Relaxed structures from a DFT study of Sb substituting for Si at the metastable form of the coincidence interface of Si-terminated NiSi2(111) with O-terminated α-quartz SiO2(0001)

They can include metastable forms and reference structures, such as a clean host or a free molecule. Learned potentials proposed many of the starting structures, and made any amorphous part.

A periodic cell (Ni37O48SbSi93), relaxed in r2SCAN with the first 33 atoms held:
179
Lattice="9.52 3.2978 0 -7.616 6.5957 0 -0.1649 -0.3403 27.5244" pbc="T T T"
Si -4.725 6.438 22.574
Si 0.007 7.894 22.567
Si -1.216 3.281 22.749
Si 3.422 4.505 22.912
O 3.299 1.285 23.177
O 0.062 6.481 23.345
O -1.65 4.631 23.546
O 7.673 2.518 23.643
O -0.281 2.346 23.702
O 2.869 5.795 23.733
O -5.008 5.403 23.787
O 3.897 3.492 24.135
Si -0.904 5.771 24.498
Si 3.814 1.872 24.638
Si 0.181 2.374 25.287
Si 2.185 5.782 25.254
Si 0.182 8.958 25.283
Si -5.48 5.61 25.359
Si 5.989 5.664 25.499
Ni -1.783 7.681 25.869
Ni 2.107 1.283 26.104
Ni 4.049 4.513 26.11
Ni 0.314 4.602 26.08
Ni -1.708 1.211 26.214
Ni 2.094 7.889 26.163
Ni -3.618 4.494 26.277
Si 0.221 0.179 26.719
Si 5.904 3.304 26.705
Si 3.986 6.716 26.737
Si 2.149 3.438 26.804
Si -1.619 3.474 26.782
Si -3.626 6.698 26.785
Si 0.19 6.78 26.765
Si -1.541 8.131 0.689
Si 2.305 1.592 0.825
Si 4.207 4.817 0.815
Si 0.432 4.884 0.817
Si -1.503 1.582 0.894
Si -3.364 4.906 0.932
Si 2.293 8.182 0.863
Ni 6.117 3.721 1.608
Ni 4.221 7.039 1.601
Ni 0.373 7.085 1.646
Ni 0.402 0.492 1.665
Ni -1.459 3.78 1.684
Ni 2.317 3.774 1.695
Ni -3.411 7.098 1.681
Si 0.424 2.674 2.417
Si 4.214 2.675 2.41
Si 6.131 5.944 2.35
Si -5.314 5.964 2.364
Si -1.503 5.989 2.406
Si 2.291 5.985 2.361
Si 0.407 9.267 2.384
Si 6.123 3.752 3.927
Si 0.388 7.075 3.948
Si 4.211 7.061 3.923
Si 0.406 0.485 3.967
Si -1.482 3.778 3.975
Si 2.322 3.772 3.979
Si -3.4 7.089 3.967
Ni -5.306 5.964 4.707
Ni 2.294 5.985 4.704
Ni 6.122 5.953 4.681
Ni 0.411 9.265 4.733
Ni 0.422 2.68 4.765
Ni 4.231 2.681 4.765
Ni -1.51 5.979 4.754
Si -1.494 1.573 5.481
Si 2.327 1.566 5.504
Si -3.409 4.853 5.478
Si 0.403 4.889 5.507
Si 4.205 4.888 5.466
Si -1.49 8.174 5.53
Si 2.318 8.169 5.496
Si 2.296 5.985 7.049
Si 6.114 5.953 7.023
Si 0.425 2.677 7.087
Si 4.233 2.671 7.094
Si -5.291 5.972 7.054
Si -1.516 5.994 7.084
Si 0.425 9.255 7.071
Ni -1.49 1.564 7.776
Ni 2.34 1.569 7.817
Ni -3.414 4.836 7.788
Ni 0.392 4.905 7.818
Ni 4.194 4.89 7.758
Ni 2.337 8.164 7.809
Ni -1.481 8.18 7.86
Si 0.442 0.476 8.582
Si -1.504 3.764 8.557
Si 2.304 3.775 8.593
Si 6.106 3.792 8.583
Si -3.382 7.043 8.616
Si 4.218 7.059 8.644
Si 0.42 7.119 8.653
Si -1.449 1.565 10.122
Si 4.171 4.823 10.106
Si -3.41 4.824 10.188
Si 0.361 4.971 10.179
Si 2.37 8.217 10.213
Si 2.449 1.603 10.284
Si -1.531 8.265 10.386
Ni 0.459 0.52 10.811
Ni -1.497 3.76 10.798
Ni 2.185 3.885 10.832
Ni 6.153 3.921 10.81
Ni -3.292 6.943 10.845
Ni 4.225 7.026 10.909
Ni 0.457 7.208 10.913
Ni 4.174 2.695 11.4
Si 0.415 2.684 11.582
Si 2.224 6.026 11.631
Si 8.011 2.827 11.702
Si -1.366 5.998 11.684
Si 6.143 5.997 11.735
Sb -5.254 6.039 12.164
Ni 4.058 4.958 12.462
Si -1.385 3.05 13.096
Si 3.711 2.919 13.537
Si 8.072 4.028 13.761
Si -0.896 5.213 13.885
Si 3.907 6.316 14.089
O 2.284 2.949 14.387
O -0.147 0.093 14.546
O 4.634 1.926 14.487
O 2.877 7.498 14.522
O 0.596 5.043 14.579
O 6.828 4.153 14.85
O -1.764 6.14 14.884
O 5.199 6.44 15.064
Si 1.48 3.935 15.391
Si 2.156 8.673 15.41
Si -2.61 7.348 15.545
Si 6.18 5.33 15.769
O 0.785 8.079 16.006
O -3.934 6.647 16.14
O 0.503 3.043 16.345
O 2.601 4.758 16.261
O -2.153 2.935 16.377
O -6.387 5.83 16.595
O 5.229 4.571 16.824
O -1.731 7.972 16.754
Si -0.833 3.169 17.278
Si -4.96 6.151 17.272
Si -0.216 8.199 17.271
Si 3.731 4.593 17.436
O -0.817 4.657 17.888
O 7.51 3.044 17.987
O -4.466 4.803 18.038
O 3.492 3.191 18.169
O 2.449 0.743 18.336
O 0.227 7.053 18.317
O 3.636 5.857 18.424
O -0.908 2.086 18.463
Si -0.311 5.704 19.014
Si 4.3 7.155 19.131
Si 3.001 2.011 19.154
Si 7.937 4.082 19.152
O 3.1 8.001 19.775
O 0.919 5.076 19.869
O -1.602 6.083 19.894
O 4.27 1.559 20.046
O 1.746 2.559 19.998
O -0.446 0.165 20.083
O 6.632 4.44 20.053
O -4.168 3.392 20.263
Si 1.134 3.788 20.842
Si -2.442 7.073 20.846
Si 2.341 8.95 20.825
Si 5.904 5.43 21.12
O -0.345 3.493 21.405
O -3.442 6.074 21.652
O -6.083 6.455 21.7
O -1.384 7.941 21.727
O 1.328 8.005 21.654
O 4.648 4.749 21.89
O 2.159 4.009 22.058
O -2.581 2.57 22.27

A periodic cell (Ni37O48SbSi93), relaxed in r2SCAN with the first 33 atoms held:
179
Lattice="9.52 3.2978 0 -7.616 6.5957 0 -0.1649 -0.3403 27.5244" pbc="T T T"
Si -4.725 6.438 22.574
Si 0.007 7.894 22.567
Si -1.216 3.281 22.749
Si 3.422 4.505 22.912
O 3.299 1.285 23.177
O 0.062 6.481 23.345
O -1.65 4.631 23.546
O 7.673 2.518 23.643
O -0.281 2.346 23.702
O 2.869 5.795 23.733
O -5.008 5.403 23.787
O 3.897 3.492 24.135
Si -0.904 5.771 24.498
Si 3.814 1.872 24.638
Si 0.181 2.374 25.287
Si 2.185 5.782 25.254
Si 0.182 8.958 25.283
Si -5.48 5.61 25.359
Si 5.989 5.664 25.499
Ni -1.783 7.681 25.869
Ni 2.107 1.283 26.104
Ni 4.049 4.513 26.11
Ni 0.314 4.602 26.08
Ni -1.708 1.211 26.214
Ni 2.094 7.889 26.163
Ni -3.618 4.494 26.277
Si 0.221 0.179 26.719
Si 5.904 3.304 26.705
Si 3.986 6.716 26.737
Si 2.149 3.438 26.804
Si -1.619 3.474 26.782
Si -3.626 6.698 26.785
Si 0.19 6.78 26.765
Si -1.538 8.109 0.69
Si 2.309 1.566 0.827
Si 4.213 4.789 0.814
Si 0.434 4.855 0.816
Si -1.503 1.549 0.893
Si -3.36 4.877 0.933
Si 2.295 8.149 0.865
Ni 6.12 3.688 1.615
Ni 0.376 7.049 1.65
Ni 4.227 7.007 1.596
Ni 0.405 0.457 1.659
Ni -1.456 3.744 1.68
Ni 2.323 3.743 1.691
Ni -3.406 7.07 1.683
Si 0.43 2.639 2.41
Si 4.217 2.643 2.419
Si -5.309 5.928 2.361
Si 2.299 5.949 2.363
Si 6.135 5.911 2.355
Si -1.501 5.95 2.409
Si 0.411 9.23 2.387
Si 6.131 3.695 3.933
Si 4.219 7.007 3.92
Si 0.415 0.427 3.963
Si -1.478 3.718 3.971
Si 2.33 3.718 3.976
Si -3.392 7.039 3.971
Si 0.391 7.013 3.952
Ni -5.295 5.906 4.698
Ni 2.307 5.926 4.705
Ni 6.125 5.895 4.686
Ni 0.426 9.199 4.738
Ni 0.432 2.619 4.755
Ni 4.233 2.631 4.78
Ni -1.511 5.909 4.759
Si -1.485 1.511 5.468
Si 2.331 1.499 5.511
Si -3.41 4.787 5.499
Si 0.414 4.824 5.499
Si 4.213 4.831 5.491
Si -1.484 8.107 5.521
Si 2.337 8.104 5.507
Si -5.278 5.895 7.048
Si 2.312 5.901 7.046
Si 6.126 5.873 7.024
Si 0.44 2.597 7.074
Si 4.235 2.602 7.104
Si -1.518 5.902 7.084
Si 0.445 9.167 7.072
Ni -1.472 1.483 7.758
Ni 2.342 1.484 7.829
Ni -3.42 4.749 7.829
Ni 0.403 4.823 7.811
Ni 4.208 4.82 7.808
Ni -1.48 8.088 7.843
Ni 2.372 8.074 7.827
Si -1.49 3.675 8.536
Si 0.446 0.389 8.607
Si 2.311 3.685 8.589
Si 6.135 3.702 8.567
Si -3.384 6.963 8.625
Si 0.432 7.034 8.63
Si 4.232 6.958 8.741
Si -1.423 1.469 10.094
Si 4.19 4.711 10.144
Si -3.414 4.709 10.217
Si 0.377 4.829 10.153
Si 2.42 8.076 10.202
Si 2.45 1.507 10.309
Si -1.58 8.129 10.285
Ni -1.475 3.652 10.777
Ni 2.201 3.764 10.825
Ni 6.173 3.801 10.792
Ni 0.499 0.385 10.86
Ni -3.351 6.827 10.874
Ni 0.473 7.023 10.877
Ni 4.255 6.989 11.163
Ni 4.19 2.577 11.451
Si 0.437 2.568 11.582
Si -1.398 5.899 11.62
Si -5.248 5.918 11.735
Si 2.219 5.867 11.666
Si 6.207 5.861 11.727
Sb 8.001 2.648 12.07
Ni 4.089 4.872 12.456
Si -1.354 3.085 13.078
Si 3.698 2.973 13.62
Si 4.045 6.729 13.651
Si -0.896 5.26 13.836
Si -1.342 0.963 14.059
O 2.904 7.706 14.35
O 4.635 1.955 14.521
O 2.292 3.014 14.499
O 0.604 5.102 14.49
O -0.038 0.304 14.774
O -1.743 6.19 14.836
O 5.272 6.691 14.759
O 6.88 4.371 15.034
Si 1.384 3.998 15.412
Si 2.241 8.743 15.42
Si -2.578 7.37 15.553
Si 6.056 5.617 15.709
O 0.849 8.142 15.981
O 0.282 3.094 16.213
O -3.867 6.633 16.172
O 2.333 4.817 16.445
O -2.368 3.214 16.485
O 4.988 4.845 16.62
O -6.29 5.74 16.64
O -1.666 7.988 16.736
Si -0.953 3.283 17.267
Si -4.892 6.168 17.315
Si -0.157 8.246 17.251
Si 3.61 4.71 17.444
O -0.766 4.741 17.907
O 7.516 3.094 17.968
O -4.399 4.855 18.139
O 3.581 3.269 18.161
O 2.485 0.824 18.299
O 0.292 7.121 18.319
O -0.978 2.156 18.415
O 3.602 5.928 18.493
Si -0.282 5.793 19.03
Si 3.026 2.096 19.127
Si 7.919 4.143 19.131
Si 4.296 7.215 19.186
O 3.097 8.099 19.776
O 1.742 2.657 19.924
O 0.909 5.169 19.936
O -1.603 6.181 19.862
O 6.606 4.486 20.027
O -0.456 0.252 20.08
O 4.25 1.624 20.072
O -4.206 3.432 20.339
Si 1.128 3.833 20.842
Si -2.459 7.122 20.846
Si 2.317 9.023 20.828
Si 5.892 5.443 21.132
O -0.346 3.499 21.402
O -3.456 6.093 21.624
O 1.303 8.049 21.627
O -6.105 6.496 21.731
O -1.402 7.955 21.756
O 4.651 4.736 21.897
O 2.158 4.001 22.062
O -2.576 2.559 22.276

A periodic cell (Ni37O48SbSi93), relaxed in r2SCAN with the first 33 atoms held:
179
Lattice="9.52 3.2978 0 -7.616 6.5957 0 -0.1649 -0.3403 27.5244" pbc="T T T"
Si -4.725 6.438 22.574
Si 0.007 7.894 22.567
Si -1.216 3.281 22.749
Si 3.422 4.505 22.912
O 3.299 1.285 23.177
O 0.062 6.481 23.345
O -1.65 4.631 23.546
O 7.673 2.518 23.643
O -0.281 2.346 23.702
O 2.869 5.795 23.733
O -5.008 5.403 23.787
O 3.897 3.492 24.135
Si -0.904 5.771 24.498
Si 3.814 1.872 24.638
Si 0.181 2.374 25.287
Si 2.185 5.782 25.254
Si 0.182 8.958 25.283
Si -5.48 5.61 25.359
Si 5.989 5.664 25.499
Ni -1.783 7.681 25.869
Ni 2.107 1.283 26.104
Ni 4.049 4.513 26.11
Ni 0.314 4.602 26.08
Ni -1.708 1.211 26.214
Ni 2.094 7.889 26.163
Ni -3.618 4.494 26.277
Si 0.221 0.179 26.719
Si 5.904 3.304 26.705
Si 3.986 6.716 26.737
Si 2.149 3.438 26.804
Si -1.619 3.474 26.782
Si -3.626 6.698 26.785
Si 0.19 6.78 26.765
Si -1.541 8.127 0.688
Si 2.304 1.586 0.827
Si 4.207 4.81 0.813
Si 0.432 4.879 0.815
Si -1.503 1.574 0.893
Si -3.364 4.897 0.931
Si 2.293 8.173 0.865
Ni 6.117 3.715 1.605
Ni 4.221 7.029 1.599
Ni 0.371 7.078 1.644
Ni 0.401 0.482 1.665
Ni -1.458 3.772 1.679
Ni 2.316 3.768 1.692
Ni -3.412 7.089 1.676
Si 6.133 5.938 2.349
Si 0.423 2.667 2.413
Si 4.215 2.667 2.404
Si -5.314 5.953 2.362
Si -1.504 5.98 2.402
Si 2.29 5.977 2.358
Si 0.404 9.26 2.385
Si 6.123 3.741 3.922
Si 4.211 7.045 3.923
Si 0.385 7.064 3.946
Si 0.407 0.468 3.969
Si -1.481 3.767 3.968
Si 2.322 3.76 3.974
Si -3.4 7.072 3.963
Ni -5.303 5.942 4.705
Ni 6.125 5.944 4.68
Ni 2.291 5.972 4.7
Ni 0.406 9.253 4.737
Ni 0.422 2.664 4.758
Ni 4.231 2.663 4.751
Ni -1.512 5.966 4.75
Si 2.328 1.546 5.496
Si -1.494 1.562 5.48
Si -3.404 4.838 5.489
Si 0.401 4.873 5.497
Si 4.207 4.87 5.45
Si -1.494 8.159 5.532
Si 2.314 8.156 5.494
Si 6.122 5.938 7.02
Si 2.295 5.97 7.04
Si 0.424 2.662 7.075
Si 4.238 2.652 7.075
Si -5.283 5.943 7.051
Si -1.513 5.975 7.079
Si 0.419 9.241 7.074
Ni 4.197 4.865 7.736
Ni 2.346 1.54 7.799
Ni -1.49 1.554 7.784
Ni -3.398 4.817 7.81
Ni 0.389 4.891 7.808
Ni 2.335 8.152 7.808
Ni -1.489 8.159 7.872
Si 0.434 0.471 8.581
Si -1.484 3.741 8.593
Si 2.304 3.755 8.554
Si 6.109 3.776 8.575
Si -3.375 7.023 8.63
Si 4.217 7.03 8.614
Si 0.413 7.103 8.65
Si -1.452 1.544 10.134
Si 4.194 4.817 10.081
Si 2.482 1.561 10.207
Si -3.377 4.785 10.192
Si 0.36 4.98 10.164
Si 2.354 8.181 10.195
Si -1.555 8.25 10.409
Ni 0.473 0.444 10.823
Ni 2.231 3.931 10.768
Ni 6.146 3.905 10.803
Ni -1.454 3.727 10.857
Ni -3.323 6.897 10.892
Ni 4.221 7.032 10.885
Ni 0.432 7.204 10.917
Ni 4.151 2.678 11.401
Si -5.26 5.951 11.604
Si 2.219 6.042 11.61
Si 7.997 2.815 11.706
Si -1.368 5.979 11.703
Si 6.087 5.986 11.694
Sb 0.586 2.594 12.046
Ni 4.036 4.965 12.455
Si -1.67 3.108 13.193
Si 3.772 2.926 13.566
Si 7.988 4.036 13.785
Si -0.914 5.233 13.905
Si 3.914 6.367 14.052
O 2.912 7.589 14.448
O 4.707 1.932 14.493
O 2.379 2.962 14.485
O 0.596 4.984 14.532
O -0.202 0.137 14.554
O 6.759 4.123 14.894
O -1.695 6.173 14.951
O 5.174 6.446 15.079
Si 1.485 3.94 15.423
Si 2.168 8.715 15.381
Si -2.565 7.376 15.582
Si 6.137 5.328 15.801
O 0.83 8.077 16.017
O -3.891 6.673 16.166
O 0.484 3.039 16.34
O 2.54 4.812 16.321
O -2.177 2.915 16.403
O -6.356 5.875 16.548
O -1.697 8.016 16.787
O 5.18 4.591 16.86
Si -0.845 3.177 17.282
Si -4.946 6.167 17.267
Si -0.171 8.215 17.284
Si 3.685 4.621 17.477
O -0.823 4.677 17.867
O 7.564 3.063 17.994
O -4.48 4.805 18.03
O 3.452 3.208 18.188
O 2.446 0.745 18.341
O 0.249 7.059 18.329
O -0.896 2.115 18.487
O 3.61 5.875 18.475
Si -0.305 5.707 19.007
Si 4.282 7.186 19.146
Si 2.994 2.01 19.166
Si 7.937 4.112 19.167
O 3.083 8.058 19.756
O 0.919 5.056 19.852
O -1.594 6.086 19.892
O 4.278 1.561 20.037
O 1.741 2.535 20.026
O 6.606 4.479 20.026
O -0.477 0.206 20.142
O -4.193 3.431 20.291
Si 1.132 3.782 20.845
Si -2.439 7.074 20.842
Si 2.327 8.975 20.838
Si 5.891 5.452 21.118
O -0.349 3.499 21.406
O -3.445 6.079 21.645
O -6.088 6.464 21.712
O -1.383 7.942 21.724
O 1.329 8.002 21.654
O 4.645 4.753 21.888
O 2.156 4.015 22.058
O -2.581 2.573 22.264

A periodic cell (Ni37O48SbSi93), relaxed in r2SCAN with the first 33 atoms held:
179
Lattice="9.52 3.2978 0 -7.616 6.5957 0 -0.1649 -0.3403 27.5244" pbc="T T T"
Si -4.725 6.438 22.574
Si 0.007 7.894 22.567
Si -1.216 3.281 22.749
Si 3.422 4.505 22.912
O 3.299 1.285 23.177
O 0.062 6.481 23.345
O -1.65 4.631 23.546
O 7.673 2.518 23.643
O -0.281 2.346 23.702
O 2.869 5.795 23.733
O -5.008 5.403 23.787
O 3.897 3.492 24.135
Si -0.904 5.771 24.498
Si 3.814 1.872 24.638
Si 0.181 2.374 25.287
Si 2.185 5.782 25.254
Si 0.182 8.958 25.283
Si -5.48 5.61 25.359
Si 5.989 5.664 25.499
Ni -1.783 7.681 25.869
Ni 2.107 1.283 26.104
Ni 4.049 4.513 26.11
Ni 0.314 4.602 26.08
Ni -1.708 1.211 26.214
Ni 2.094 7.889 26.163
Ni -3.618 4.494 26.277
Si 0.221 0.179 26.719
Si 5.904 3.304 26.705
Si 3.986 6.716 26.737
Si 2.149 3.438 26.804
Si -1.619 3.474 26.782
Si -3.626 6.698 26.785
Si 0.19 6.78 26.765
Si -1.562 8.136 0.686
Si 2.28 1.596 0.826
Si 4.183 4.823 0.812
Si 0.406 4.891 0.812
Si -1.533 1.587 0.893
Si -3.392 4.911 0.931
Si 2.266 8.185 0.863
Ni 6.087 3.728 1.607
Ni 4.192 7.045 1.598
Ni 0.34 7.09 1.641
Ni 0.371 0.495 1.66
Ni -1.487 3.786 1.68
Ni 2.288 3.782 1.683
Ni -3.439 7.104 1.677
Si 6.101 5.953 2.348
Si 0.394 2.68 2.405
Si 4.181 2.682 2.403
Si -5.345 5.97 2.359
Si -1.536 5.993 2.405
Si 2.259 5.99 2.354
Si 0.372 9.272 2.38
Si 6.073 3.764 3.922
Si 0.334 7.084 3.941
Si 4.162 7.074 3.92
Si 0.356 0.492 3.965
Si -1.53 3.788 3.969
Si 2.273 3.784 3.965
Si -3.447 7.099 3.965
Ni 0.376 2.687 4.748
Ni -5.354 5.978 4.701
Ni 2.242 5.996 4.69
Ni 6.07 5.969 4.676
Ni 0.355 9.273 4.728
Ni 4.174 2.694 4.75
Ni -1.565 5.986 4.757
Si -1.548 1.587 5.462
Si 2.275 1.579 5.507
Si -3.468 4.864 5.49
Si 0.351 4.895 5.487
Si 4.15 4.898 5.456
Si -1.554 8.186 5.521
Si 2.264 8.182 5.481
Si 2.229 6 7.027
Si 6.039 5.971 7.016
Si 0.359 2.692 7.068
Si 4.155 2.693 7.08
Si -5.358 5.992 7.054
Si -1.598 6.008 7.083
Si 0.343 9.272 7.061
Ni 4.117 4.904 7.745
Ni -1.561 1.587 7.75
Ni 2.269 1.591 7.824
Ni -3.499 4.852 7.809
Ni 0.323 4.915 7.795
Ni 2.271 8.182 7.789
Ni -1.574 8.198 7.853
Si -1.582 3.781 8.541
Si 0.357 0.499 8.563
Si 2.23 3.798 8.593
Si 6.024 3.822 8.565
Si 0.344 7.129 8.572
Si -3.466 7.066 8.65
Si 4.125 7.057 8.661
Si -1.552 1.591 10.089
Si 4.055 4.859 10.113
Si 0.229 5.012 10.134
Si -3.536 4.837 10.203
Si 2.232 8.231 10.175
Si 2.331 1.641 10.305
Si -1.72 8.315 10.378
Ni 0.366 0.525 10.798
Ni -1.597 3.781 10.789
Ni 2.051 3.918 10.829
Ni 6.044 3.975 10.786
Ni 0.237 7.305 10.789
Ni -3.472 6.947 10.908
Ni 4.088 7.067 10.948
Ni 4.061 2.736 11.384
Si 0.319 2.682 11.564
Si -5.416 6.006 11.628
Si 7.891 2.882 11.658
Si -1.492 6.013 11.687
Si 6.072 6.04 11.734
Sb 1.923 6.081 12.128
Ni 4.156 4.956 12.502
Si -1.449 3.048 13.086
Si 3.694 2.907 13.538
Si 8.082 4.016 13.742
Si -0.937 5.181 13.914
Si 4.083 6.378 14.112
O 2.267 2.973 14.386
O -0.1 0.091 14.472
O 4.617 1.92 14.485
O 3.098 7.601 14.566
O 0.501 4.982 14.72
O 6.883 4.111 14.883
O -1.832 6.112 14.88
O 5.353 6.458 15.105
Si 2.241 8.727 15.395
Si 1.491 3.911 15.454
Si -2.605 7.36 15.552
Si 6.269 5.298 15.811
O 0.879 8.081 15.974
O -3.914 6.708 16.222
O 2.636 4.759 16.266
O -2.045 2.874 16.414
O 0.601 2.989 16.462
O -6.389 5.953 16.62
O -1.654 7.995 16.694
O 5.27 4.572 16.844
Si -0.145 8.214 17.225
Si -0.761 3.147 17.349
Si -4.956 6.18 17.321
Si 3.765 4.576 17.438
O 7.567 3.063 17.946
O -0.772 4.654 17.913
O -4.494 4.785 18.02
O 3.526 3.154 18.134
O 0.265 7.067 18.283
O 2.468 0.717 18.442
O 3.653 5.82 18.449
O -0.889 2.1 18.558
Si -0.305 5.747 19.012
Si 4.317 7.129 19.135
Si 3.004 2.039 19.178
Si 7.953 4.06 19.164
O -1.628 6.158 19.834
O 3.127 7.958 19.813
O 0.899 5.155 19.926
O 1.734 2.64 19.959
O -0.436 0.115 20.078
O 4.254 1.63 20.113
O 6.638 4.385 20.067
O -4.117 3.368 20.238
Si -2.452 7.103 20.846
Si 2.356 8.922 20.838
Si 1.124 3.834 20.85
Si 5.919 5.404 21.116
O -0.35 3.509 21.406
O -3.441 6.083 21.642
O -6.082 6.456 21.703
O -1.379 7.945 21.729
O 1.339 7.988 21.672
O 4.644 4.754 21.885
O 2.154 4.007 22.068
O -2.571 2.552 22.268

A periodic cell (Ni37O48SbSi93), relaxed in r2SCAN with the first 33 atoms held:
179
Lattice="9.52 3.2978 0 -7.616 6.5957 0 -0.1649 -0.3403 27.5244" pbc="T T T"
Si -4.725 6.438 22.574
Si 0.007 7.894 22.567
Si -1.216 3.281 22.749
Si 3.422 4.505 22.912
O 3.299 1.285 23.177
O 0.062 6.481 23.345
O -1.65 4.631 23.546
O 7.673 2.518 23.643
O -0.281 2.346 23.702
O 2.869 5.795 23.733
O -5.008 5.403 23.787
O 3.897 3.492 24.135
Si -0.904 5.771 24.498
Si 3.814 1.872 24.638
Si 0.181 2.374 25.287
Si 2.185 5.782 25.254
Si 0.182 8.958 25.283
Si -5.48 5.61 25.359
Si 5.989 5.664 25.499
Ni -1.783 7.681 25.869
Ni 2.107 1.283 26.104
Ni 4.049 4.513 26.11
Ni 0.314 4.602 26.08
Ni -1.708 1.211 26.214
Ni 2.094 7.889 26.163
Ni -3.618 4.494 26.277
Si 0.221 0.179 26.719
Si 5.904 3.304 26.705
Si 3.986 6.716 26.737
Si 2.149 3.438 26.804
Si -1.619 3.474 26.782
Si -3.626 6.698 26.785
Si 0.19 6.78 26.765
Si -1.548 8.129 0.686
Si 2.297 1.589 0.826
Si 4.2 4.814 0.812
Si 0.424 4.881 0.814
Si -1.515 1.578 0.891
Si -3.372 4.901 0.931
Si 2.285 8.177 0.863
Ni 6.106 3.717 1.603
Ni 4.212 7.034 1.596
Ni 0.363 7.081 1.639
Ni 0.39 0.488 1.658
Ni -1.466 3.776 1.678
Ni 2.308 3.771 1.688
Ni -3.42 7.093 1.674
Si 6.123 5.941 2.344
Si 0.415 2.67 2.409
Si 4.203 2.67 2.403
Si -5.325 5.959 2.355
Si -1.513 5.984 2.399
Si 2.28 5.98 2.353
Si 0.394 9.263 2.378
Si 6.104 3.746 3.917
Si 0.37 7.069 3.94
Si 4.194 7.055 3.917
Si 0.388 0.477 3.962
Si -1.496 3.771 3.966
Si 2.307 3.765 3.969
Si -3.415 7.079 3.96
Ni 6.105 5.949 4.669
Ni -5.324 5.958 4.692
Ni -1.526 5.971 4.746
Ni 2.275 5.978 4.691
Ni 0.389 9.259 4.724
Ni 0.41 2.671 4.755
Ni 4.212 2.669 4.751
Si 4.187 4.877 5.446
Si -1.512 1.569 5.465
Si 2.311 1.555 5.502
Si -3.428 4.849 5.469
Si 0.386 4.88 5.495
Si -1.511 8.166 5.522
Si 2.297 8.163 5.48
Si 6.09 5.948 7.003
Si -5.315 5.966 7.039
Si 2.27 5.977 7.03
Si 0.407 2.671 7.073
Si 4.208 2.66 7.076
Si -1.54 5.986 7.071
Si 0.393 9.252 7.058
Ni 4.169 4.875 7.733
Ni -1.514 1.57 7.762
Ni 2.32 1.556 7.819
Ni -3.442 4.833 7.779
Ni 0.368 4.898 7.81
Ni 2.309 8.161 7.789
Ni -1.513 8.168 7.859
Si -1.531 3.766 8.535
Si 6.085 3.788 8.549
Si 0.408 0.475 8.569
Si 2.282 3.764 8.572
Si -3.407 7.039 8.632
Si 4.184 7.038 8.602
Si 0.392 7.113 8.629
Si -1.473 1.566 10.099
Si 4.149 4.8 10.074
Si -3.457 4.812 10.154
Si 0.34 4.97 10.16
Si 2.32 8.204 10.174
Si 2.428 1.59 10.293
Si -1.586 8.253 10.379
Ni 0.44 0.49 10.815
Ni -1.525 3.772 10.785
Ni 2.161 3.89 10.811
Ni 6.142 3.908 10.777
Ni -3.368 6.907 10.894
Ni 4.166 7.041 10.872
Ni 0.414 7.204 10.893
Ni 4.15 2.687 11.384
Si 0.416 2.657 11.5
Si -5.324 5.97 11.617
Si -1.406 6.005 11.642
Si 2.195 6.036 11.599
Si 6.049 5.988 11.609
Si 7.985 2.804 11.667
Ni 4.027 4.967 12.424
Sb -1.432 3.099 13.28
Si 3.667 2.939 13.504
Si 8.024 3.833 13.805
Si -0.729 5.529 13.861
Si 3.938 6.257 14.09
O 2.229 2.996 14.343
O -0.143 0.003 14.547
O 2.949 7.472 14.521
O 4.585 2.056 14.569
O 0.689 5.179 14.607
O 6.824 4.029 14.93
O -1.597 6.411 14.87
O 5.217 6.328 15.092
Si 1.508 3.991 15.389
Si 2.229 8.621 15.428
Si -2.558 7.494 15.59
Si 6.194 5.24 15.828
O 0.881 8.033 16.09
O -3.795 6.643 16.177
O 0.499 3.118 16.323
O 2.661 4.753 16.264
O -2.132 2.865 16.396
O -6.276 5.837 16.548
O -1.68 8.113 16.799
O 5.261 4.536 16.927
Si -0.822 3.204 17.281
Si -4.879 6.174 17.27
Si -0.153 8.243 17.321
Si 3.745 4.617 17.484
O -0.849 4.712 17.845
O 7.631 3.102 17.995
O -4.415 4.843 18.082
O 2.468 0.791 18.288
O 3.465 3.254 18.261
O 3.634 5.927 18.407
O 0.205 7.09 18.389
O -0.846 2.155 18.501
Si -0.318 5.701 19.018
Si 4.29 7.211 19.145
Si 3.005 2.014 19.181
Si 7.969 4.154 19.177
O 3.071 8.078 19.729
O 0.922 5.021 19.817
O -1.593 6.038 19.933
O 4.288 1.53 20.031
O 6.62 4.518 20.008
O 1.747 2.502 20.053
O -0.47 0.237 20.17
O -4.229 3.432 20.314
Si 1.133 3.768 20.841
Si 2.325 8.98 20.835
Si -2.434 7.055 20.856
Si 5.887 5.456 21.122
O -0.348 3.497 21.404
O 1.326 8.003 21.644
O -3.443 6.067 21.657
O -6.081 6.455 21.707
O -1.382 7.94 21.722
O 4.652 4.736 21.888
O 2.157 4.028 22.047
O -2.583 2.576 22.264
